Relaxed structures: amorphous Ge27Te38Se35

A learned potential made each cell by melting and quenching, and DFT then relaxed it at 0 K.

A cell of the glass, with its volume free (27 Ge, 35 Se and 38 Te atoms), relaxed in r2SCAN+rVV10:
100
Lattice="14.8112 0 0 0 14.8112 0 0 0 14.8112" pbc="T T T"
Ge 3.636 2.175 0.225
Te 12.383 14.137 0.71
Te 3.958 7.219 0.82
Te 6.024 9.099 1.041
Se 13.379 10.139 1.092
Ge 3.295 13.577 1.123
Ge 0.455 8.72 1.361
Se 1.077 14.4 1.487
Ge 9.919 13.848 1.575
Se 9.65 11.497 1.665
Te 10.633 4.014 1.771
Ge 9.16 6.112 1.994
Se 14.695 6.652 2.418
Te 3.11 2.966 2.762
Se 7.002 5.633 2.832
Se 6.667 12.753 2.821
Se 6.807 1.838 2.906
Te 13.753 2.543 2.99
Te 2.173 9.659 3.065
Ge 1.17 1.241 3.192
Te 10.236 8.12 3.246
Te 4.238 13.08 3.499
Te 5.742 9.115 3.753
Se 9.966 14.581 3.815
Ge 7.599 14.677 3.951
Ge 1.241 7.481 4.175
Ge 5.102 2.034 4.558
Ge 8.156 8.711 4.681
Se 3.168 6.202 4.809
Se 12.27 10.7 4.763
Se 14.61 3.938 4.95
Te 13.858 12.814 4.888
Ge 7.543 5.146 5.058
Te 9.67 3.644 5.3
Se 8.395 10.95 5.479
Te 1.315 0.329 5.659
Se 5.59 4.045 5.856
Se 14.608 7.945 5.983
Ge 4.702 0.004 6.25
Se 7.207 14.78 6.259
Se 7.729 7.109 6.448
Ge 10.59 10.982 6.393
Te 1.663 11.213 6.466
Se 12.298 1.392 6.661
Ge 14.508 2.219 6.674
Te 2.316 5.128 6.975
Ge 12.826 13.909 7.019
Te 3.524 9.329 7.284
Ge 1.59 7.572 7.496
Se 10.681 13.079 7.519
Te 12.506 5.507 7.632
Se 10.626 9.076 7.839
Te 8.924 2.973 7.866
Se 4.322 1.475 8.256
Te 0.018 11.35 8.74
Se 0.708 2.711 8.843
Se 14.429 13.866 8.802
Te 6.297 5.098 8.97
Ge 10.763 4.323 9.186
Te 8.358 9.419 9.168
Se 6.04 12.894 9.249
Se 0.653 7.987 9.62
Ge 13.513 6.598 9.764
Te 4.42 6.844 9.919
Ge 4.747 14.773 9.979
Se 11.693 2.434 10.343
Te 9.582 11.453 10.628
Ge 13.966 2.978 10.719
Te 11.868 8.43 10.712
Te 3.323 10.467 10.696
Te 9.607 5.995 10.932
Ge 7.526 13.004 11.1
Te 8.325 0.678 11.169
Te 5.675 9.071 11.243
Te 7.535 4.165 11.257
Se 2.811 14.154 11.279
Se 2.866 3.357 11.433
Se 14.023 5.192 11.633
Se 5.872 1.18 11.684
Se 11.264 14.44 11.839
Te 13.742 11.73 12.149
Ge 2.24 5.68 12.281
Ge 3.817 12.306 12.459
Te 14.518 1.395 12.756
Se 12.155 7.933 13.187
Te 6.326 12.135 13.257
Te 4.912 5.869 13.419
Ge 11.692 12.714 13.382
Ge 1.795 2.823 13.457
Ge 13.789 9.601 13.606
Te 10.355 4.48 13.708
Te 1.373 8.558 13.75
Ge 10.832 1.187 13.865
Te 9.627 11.123 13.903
Te 8.614 6.634 14.335
Se 1.22 4.866 14.469
Se 2.68 11.762 14.521
Te 5.813 3.568 14.658
Se 4.797 0.139 14.761
Se 8.705 0.239 14.79

A cell of the glass, with its volume free (27 Ge, 35 Se and 38 Te atoms), relaxed in r2SCAN+rVV10:
100
Lattice="14.9113 0 0 0 14.9113 0 0 0 14.9113" pbc="T T T"
Te 10.624 7.225 0.293
Te 1.153 1.886 0.373
Se 0.088 8.362 0.438
Se 7.379 14.433 0.687
Se 10.935 14.248 1.155
Ge 5.131 0.142 1.344
Te 6.912 7.862 1.323
Te 7.199 3.392 1.406
Ge 4.272 7.486 1.607
Te 0.217 4.059 1.71
Se 11.366 10.431 1.732
Te 12.443 3.484 2.164
Se 3.429 9.672 2.213
Se 4.971 2.307 2.293
Ge 8.943 14.793 2.438
Ge 1.312 8.675 2.49
Ge 11.212 12.524 2.822
Te 12.868 0.768 2.927
Te 1.735 14.03 3.019
Te 4.343 13.246 3.052
Te 7.341 9.966 3.18
Se 13.022 7.267 3.319
Te 8.995 2.286 3.358
Se 0.059 10.523 3.35
Ge 12.794 9.585 3.468
Te 10.559 6.654 3.845
Se 9.134 12.986 4.003
Se 13.148 12.987 4.012
Te 7.43 5.972 4.089
Te 4.071 6.246 4.074
Te 1.404 6.766 4.307
Te 2.108 1.31 4.749
Ge 6.966 8.335 5.144
Te 14.294 1.235 5.476
Te 13.189 3.775 5.517
Se 11.748 10.209 5.532
Se 6.391 2.618 5.829
Se 10.914 14.684 5.91
Se 4.732 8.153 6.02
Ge 10.545 8.18 6.01
Ge 7.477 4.721 6.407
Se 2.9 3.898 6.71
Ge 9.114 1.242 6.77
Se 9.775 4.244 6.862
Se 8.411 8.644 7.015
Se 3.917 12.238 7.032
Te 14.808 12.493 7.283
Ge 4.934 3.067 7.63
Se 11.744 7.386 7.933
Ge 4.851 10.092 7.947
Te 7.92 13.819 7.977
Te 11.525 0.914 8.12
Ge 13.784 4.136 8.113
Se 0.304 6.058 8.279
Te 5.962 5.334 8.494
Ge 2.124 12.048 8.523
Ge 1.825 4.327 8.807
Ge 10.431 5.553 8.755
Te 2.312 9.411 8.835
Se 11.222 11.754 8.857
Te 4.433 1.01 9.119
Se 0.347 2.501 9.145
Ge 10.203 13.866 9.287
Ge 13.433 12.37 9.486
Se 8.386 2.292 9.826
Se 12.099 4.218 9.786
Ge 6.879 0.435 9.914
Se 5.831 11.296 9.873
Se 3.442 4.804 10.462
Se 13.623 14.509 10.517
Se 8.996 5.997 10.571
Se 2.325 13.261 10.57
Ge 7.164 4.291 10.809
Se 14.245 10.604 10.877
Ge 2.784 8.744 11.365
Se 4.965 7.839 11.51
Se 0.946 7.319 11.629
Ge 9.758 14.251 11.686
Ge 6.146 9.914 11.766
Ge 1.029 11.856 12.004
Te 7.222 13.838 12.073
Te 10.494 1.802 12.161
Te 8.56 9.255 12.502
Te 0.727 2.351 12.565
Ge 2.952 3.689 12.602
Se 11.108 12.668 12.827
Ge 13.023 14.077 12.778
Te 12.128 7.474 12.89
Te 5.106 2.204 13.049
Te 13.67 5.2 13.085
Se 2.575 10.377 13.086
Se 12.541 1.281 13.715
Te 6.739 5.579 13.872
Ge 0.853 6.606 13.932
Te 3.902 14.821 13.925
Te 5.43 11.053 14.019
Te 0.039 12.973 14.114
Te 8.216 11.341 14.329
Te 9.357 4.87 14.496
Te 3.186 5.554 14.528

A cell of the glass, with its volume free (27 Ge, 35 Se and 38 Te atoms), relaxed in r2SCAN+rVV10:
100
Lattice="14.8237 0 0 0 14.8237 0 0 0 14.8237" pbc="T T T"
Se 3.685 7.648 0.256
Ge 7.328 13.923 0.312
Ge 1.78 13.095 0.527
Ge 0.062 1.212 0.825
Ge 3.855 9.899 0.98
Se 8.37 11.881 0.978
Se 5.056 13.901 0.973
Se 8.336 1.064 1.122
Ge 10.595 12.639 1.111
Se 8.792 4.575 1.153
Se 12.588 5.38 1.445
Ge 5.315 6.304 1.381
Se 14.365 13.826 1.458
Ge 3.914 2.657 1.623
Se 11.937 10.793 1.604
Ge 0.051 4.86 1.839
Se 6.907 7.827 2.281
Te 1.698 10.605 2.365
Se 5.474 10.581 2.599
Se 3.999 4.941 2.794
Ge 8.507 6.209 2.841
Se 11.185 14.157 2.826
Te 0.396 2.562 3.034
Se 10.247 7.769 3.175
Ge 5.518 14.547 3.226
Ge 9.032 0.232 3.258
Se 5.525 2.024 3.445
Te 1.101 6.718 3.357
Te 13.823 8.454 3.883
Ge 3.685 11.277 3.993
Se 7.449 13.556 4.239
Se 12.335 4.597 4.55
Se 3.684 13.607 4.499
Te 9.434 2.381 4.642
Ge 11.859 6.909 4.721
Se 7.731 5.219 4.876
Te 14.591 13.535 4.969
Te 4.27 7.346 5.175
Te 11.622 10.904 5.251
Se 7.85 9.358 5.51
Te 14.533 5.01 5.92
Ge 6.846 7.195 5.869
Te 12.753 0.17 6.297
Te 3.775 9.8 6.368
Te 10.51 13.186 6.375
Se 4.085 3.606 6.451
Te 4.994 1.274 6.938
Se 11.102 7.155 6.969
Te 1.382 12.702 7.102
Te 9.432 1.41 7.211
Ge 6.473 10.234 7.217
Ge 11.72 9.418 7.382
Te 0.852 1.579 7.971
Te 6.566 12.756 8.011
Te 13.666 3.486 8.076
Te 7.51 6.466 8.267
Ge 2.686 3.44 8.387
Te 1.328 5.683 8.634
Te 14.013 9.055 8.551
Te 6.945 1.969 8.74
Se 10.138 10.647 8.7
Te 3.777 6.994 8.805
Te 14.505 11.707 9.07
Te 6.698 8.802 9.571
Te 2.968 11.683 10.142
Te 10.388 14.342 10.08
Se 10.376 7.199 10.436
Ge 9.322 9.263 10.423
Te 9.981 3.391 10.483
Te 5.799 11.912 10.508
Te 12.338 1.421 10.568
Te 4.193 3.032 10.553
Te 3.426 0.374 10.734
Se 0.488 3.058 11.298
Se 14.199 14.242 11.27
Te 3.876 7.181 11.577
Ge 1.116 0.831 11.918
Te 1.426 8.243 12.147
Ge 11.527 11.289 12.09
Se 13.066 5.526 12.334
Se 9.117 10.639 12.323
Ge 9.49 0.032 12.478
Ge 9.804 5.943 12.515
Ge 2.265 10.668 12.527
Te 7.211 6.61 12.702
Se 7.269 14.048 12.782
Te 9.565 2.589 13.051
Ge 14.377 3.82 13.325
Se 0.527 11.856 13.588
Te 11.523 13.564 13.659
Se 4.263 11.128 13.782
Se 1.988 0.92 14.191
Te 5.454 2.884 14.164
Ge 12.011 9.875 14.203
Se 10.591 7.822 14.266
Se 13.1 2.111 14.367
Ge 12.725 6.76 14.364
Se 14.096 8.68 14.521
Se 1.274 4.814 14.621
Ge 6.73 4.996 14.686

A cell of the glass, with its volume free (27 Ge, 35 Se and 38 Te atoms), relaxed in r2SCAN+rVV10:
100
Lattice="14.8049 0 0 0 14.8049 0 0 0 14.8049" pbc="T T T"
Ge 7.851 1.779 0.054
Te 4.125 2.924 0.333
Te 12.417 7.008 0.554
Ge 11.81 10.467 0.869
Te 1.67 5.004 1.372
Te 10.886 3.54 1.65
Ge 3.739 6.428 1.649
Se 12.495 12.6 1.72
Se 3.025 8.902 1.791
Ge 10.397 13.701 1.843
Te 13.422 2.512 2.054
Te 5.011 12.486 2.107
Ge 2.388 12.781 2.179
Te 8.547 11.943 2.336
Se 7.414 1.404 2.357
Se 8.481 5.613 2.42
Se 7.037 8.894 2.387
Te 2.046 0.584 2.612
Se 11.081 9.092 2.731
Ge 5.008 9.993 2.825
Te 14.577 6.975 2.981
Ge 9.492 2.029 3.29
Ge 6.754 6.808 3.558
Se 10.878 0.178 3.804
Se 4.605 5.929 3.798
Te 4.162 1.701 3.977
Te 0.803 11.388 3.987
Ge 2.346 9.203 4.14
Te 13.039 9.042 4.344
Te 14.356 3.119 4.564
Ge 9.172 5.16 4.645
Se 11.48 5.675 4.756
Ge 9.008 12.069 4.91
Te 0.115 0.437 5.078
Se 1.309 7.383 5.112
Se 4.452 9.732 5.112
Se 8.772 2.935 5.372
Se 11.267 12.074 5.73
Se 7.653 6.598 5.762
Te 2.513 12.957 5.79
Se 7.753 13.881 5.907
Se 8.352 10.08 6.033
Te 4.466 0.607 6.531
Ge 11.985 5.074 6.992
Se 13.979 6.25 7.334
Se 13.736 14.34 7.312
Ge 9.822 14.591 7.275
Se 1.345 3.013 7.446
Se 5.167 4.25 7.484
Ge 10.12 10.862 7.506
Se 12.108 2.805 7.611
Ge 0.777 12.945 7.812
Ge 6.967 12.243 8.029
Ge 3.629 2.603 8.154
Te 14.41 10.671 8.347
Te 9.848 5.931 8.374
Te 6.173 7.707 8.476
Ge 0.664 4.916 8.692
Te 2.46 6.799 8.722
Se 11.096 9.203 8.737
Se 3.729 10.765 8.684
Te 8.44 1.531 8.973
Se 9.345 12.673 8.954
Ge 10.242 3.322 9.053
Se 5.738 14.175 9.118
Ge 4.849 5.588 9.544
Se 1.943 14.087 9.558
Ge 3.93 12.81 9.885
Ge 5.117 9.371 10.089
Te 3.49 2.297 10.74
Se 14.703 3.889 10.68
Se 12.884 7.373 10.805
Te 13.02 0.304 10.915
Ge 10.842 6.169 10.853
Ge 1.767 8.403 10.927
Te 14.716 10.79 11.046
Te 6.908 10.884 11.179
Ge 6.134 1.729 11.252
Se 10.867 3.828 11.302
Te 10.445 9.891 11.807
Te 12.542 12.537 11.791
Se 3.999 8.394 11.905
Te 6.545 4.455 11.985
Ge 14.17 5.793 12.006
Se 9.28 7.529 11.988
Te 4.748 12.253 12.336
Se 1.211 6.949 12.844
Te 7.821 13.382 13.124
Te 2.034 14.418 13.175
Te 13.2 1.651 13.303
Ge 4.106 4.976 13.27
Te 5.61 0.792 13.883
Se 13.057 4.898 13.898
Te 1.147 2.08 13.988
Te 8.407 4.151 14.044
Te 9.877 0.053 14.206
Se 9.861 10.572 14.28
Te 13.876 9.304 14.58
Se 5.334 6.605 14.783
Te 0.989 12.442 14.784

A cell of the glass, with its volume free (27 Ge, 35 Se and 38 Te atoms), relaxed in r2SCAN+rVV10:
100
Lattice="14.8409 0 0 0 14.8409 0 0 0 14.8409" pbc="T T T"
Ge 0.136 7.465 0.196
Se 12.662 7.922 0.433
Te 6.134 10.698 0.555
Se 5.582 3.864 0.662
Se 8.093 7.425 0.674
Ge 6.397 0.199 0.936
Ge 3.636 2.478 0.9
Te 12.424 14.765 0.981
Ge 11.964 5.776 1.128
Se 4.081 0.232 1.512
Se 13.946 10.857 1.65
Ge 0.695 12.663 1.683
Te 3.752 9.764 1.754
Ge 9.605 6.095 1.937
Ge 7.992 9.424 2.034
Te 10.476 10.494 1.991
Ge 6.837 2.406 2.05
Se 1.345 7.423 2.227
Te 9.272 3.471 2.363
Te 7.301 13.168 2.52
Se 14.698 14.66 2.524
Se 2.374 3.33 2.749
Se 13.201 4.925 2.972
Te 2.813 11.997 3.042
Ge 11.234 14.385 3.275
Se 4.656 6.185 3.673
Te 8.795 0.277 3.839
Ge 14.533 6.693 3.782
Se 9.858 7.064 4.101
Ge 4.221 3.913 4.185
Te 11.344 11.919 4.231
Se 6.059 2.423 4.289
Te 6.765 9.351 4.383
Se 12.399 1.121 4.659
Se 13.46 8.526 4.841
Ge 6.183 7.007 5.339
Se 3.231 14.671 5.334
Se 0.832 5.32 5.373
Te 8.375 5.582 5.55
Ge 9.225 10.262 5.592
Se 4.191 10.771 5.831
Se 7.821 12.283 6.059
Te 0.374 11.891 6.195
Se 3.632 3.767 6.487
Se 11.916 5.646 6.641
Ge 3 12.619 6.551
Ge 11.236 0.978 6.715
Se 9.326 2.376 6.712
Ge 13.482 7.393 6.965
Se 14.523 14.204 6.964
Ge 3.615 1.448 7.095
Se 0.95 6.791 7.186
Se 5.134 7.477 7.416
Se 10.365 13.729 7.517
Ge 7.237 10.901 7.943
Se 5.691 0.682 7.969
Se 9.26 9.601 7.96
Se 12.873 1.959 8.144
Ge 4.884 9.871 8.073
Te 0.499 10.433 8.632
Se 1.921 1.822 8.751
Ge 9.633 3.36 8.862
Te 7.253 4.486 8.94
Ge 11.36 5.161 8.904
Te 12.903 9.099 8.86
Se 3.028 12.89 8.896
Ge 1.186 14.426 8.856
Te 11.884 13.213 9.508
Se 7.471 12.588 9.701
Te 5.895 2.26 9.919
Te 13.654 4.597 10.04
Te 10.043 7.14 9.985
Ge 12.023 0.897 10.133
Te 2.979 8.121 10.052
Te 3.086 5.358 10.43
Se 9.897 1.817 10.675
Se 6.894 8.9 11.104
Te 0.266 13.795 11.197
Te 14.184 6.93 11.445
Ge 6.862 11.261 11.525
Te 13.979 1.378 11.82
Te 5.409 5.546 11.86
Ge 4.639 8.873 11.963
Te 4.351 11.454 12.33
Te 10.752 5.969 12.39
Te 12.566 11.335 12.37
Te 3.925 0.226 12.532
Te 10.341 9.77 12.987
Te 6.651 0.466 13.17
Te 8.47 4.542 13.235
Te 2.6 2.515 13.329
Te 0.525 5.416 13.54
Se 0.984 9.088 13.527
Te 8.563 11.825 13.508
Te 4.488 7.158 13.919
Te 9.805 0.399 14.25
Ge 14.447 10.937 14.172
Se 1.118 12.784 14.175
Te 12.445 3.72 14.409
Ge 9.99 2.916 14.635

A cell of the glass, with its volume free (27 Ge, 35 Se and 38 Te atoms), relaxed in r2SCAN+rVV10:
100
Lattice="14.7787 0 0 0 14.7787 0 0 0 14.7787" pbc="T T T"
Te 2.444 11.386 0.075
Ge 2.382 1.974 0.276
Se 1.359 9.168 0.845
Te 12.374 7.759 0.941
Ge 13.873 9.914 0.942
Te 4.874 1.814 0.999
Ge 1.635 4.218 1.081
Se 3.674 5.513 1.106
Ge 8.805 2.992 1.227
Ge 9.255 13.042 1.173
Se 7.024 4.612 1.324
Te 11.254 3.869 1.435
Se 9.857 10.791 1.538
Se 1.365 0.274 1.631
Ge 5.904 11.47 2.072
Se 3.643 12.299 2.134
Te 14.029 1.608 2.234
Te 8.413 6.554 2.234
Se 7.193 13.53 2.321
Se 10.952 14.287 2.314
Se 13.265 11.094 2.952
Se 13.72 7.234 3.106
Se 7.902 1.954 3.164
Te 0.43 3.849 3.396
Te 4.237 8.302 3.498
Ge 9.607 0.512 3.953
Ge 12.71 9.125 4.145
Se 10.322 8.826 4.189
Te 6.306 9.941 4.161
Se 4.666 0.011 4.403
Te 4.498 3.75 4.531
Ge 2.704 1.711 4.586
Ge 1.95 9.258 4.762
Se 11.016 1.772 5.31
Te 1.01 12.882 5.3
Te 8.602 5.279 5.43
Te 1.23 6.648 5.416
Te 8.265 13.368 5.408
Te 3.607 12.141 5.905
Ge 10.25 7.252 5.994
Ge 6.161 0.216 6.199
Se 12.11 5.825 6.386
Se 13.372 9.554 6.391
Se 7.263 2.322 6.594
Te 4.266 5.575 6.618
Ge 13.941 7.291 6.816
Se 14.379 3.155 6.926
Ge 9.497 1.637 7.166
Ge 6.811 5.855 7.269
Te 3.023 9.742 7.253
Te 1.802 1.846 7.365
Ge 0.633 14.182 7.509
Se 6.979 8.205 7.638
Se 13.034 14.403 7.657
Te 9.387 13.942 7.895
Ge 9.312 8.325 8.041
Te 4.73 14.292 8.311
Ge 13.029 1.879 8.48
Se 9.313 10.618 8.702
Ge 0.746 10.786 8.968
Te 10.677 2.891 9.103
Se 4.269 3.154 9.35
Se 7.651 4.9 9.334
Te 14.53 7.188 9.312
Se 1.504 13.14 9.421
Te 3.914 6.916 9.677
Se 10.322 7.167 9.902
Te 5.75 1.241 10.219
Ge 12.369 8.345 10.219
Te 4.713 10.94 10.181
Te 12.463 10.985 10.171
Ge 5.484 4.928 10.326
Se 14.373 1.83 10.447
Ge 8.359 10.365 10.941
Ge 5.064 8.62 11.319
Te 6.767 12.359 11.349
Se 7.404 8.237 11.408
Te 12.933 0.03 11.586
Te 1.602 10.261 11.551
Te 11.884 4.307 11.999
Ge 13.906 10.225 12.231
Se 1.849 4.944 12.398
Te 2.399 1.697 12.474
Te 9.218 4.751 12.459
Se 12.92 8.033 12.527
Se 5.744 4.608 12.676
Se 9.931 10.546 12.71
Te 3.288 13.88 12.774
Te 9.537 13.715 13.448
Te 8.943 1.785 13.456
Ge 3.82 5.809 13.511
Se 4.172 8.14 13.505
Ge 11.53 2.58 13.914
Se 13.263 0.933 13.961
Te 5.643 14.539 14.042
Se 13.342 11.574 14.105
Te 0.139 5.558 14.224
Te 8.826 7.339 14.396
Ge 8.501 9.898 14.596
Se 6.263 10.735 14.611
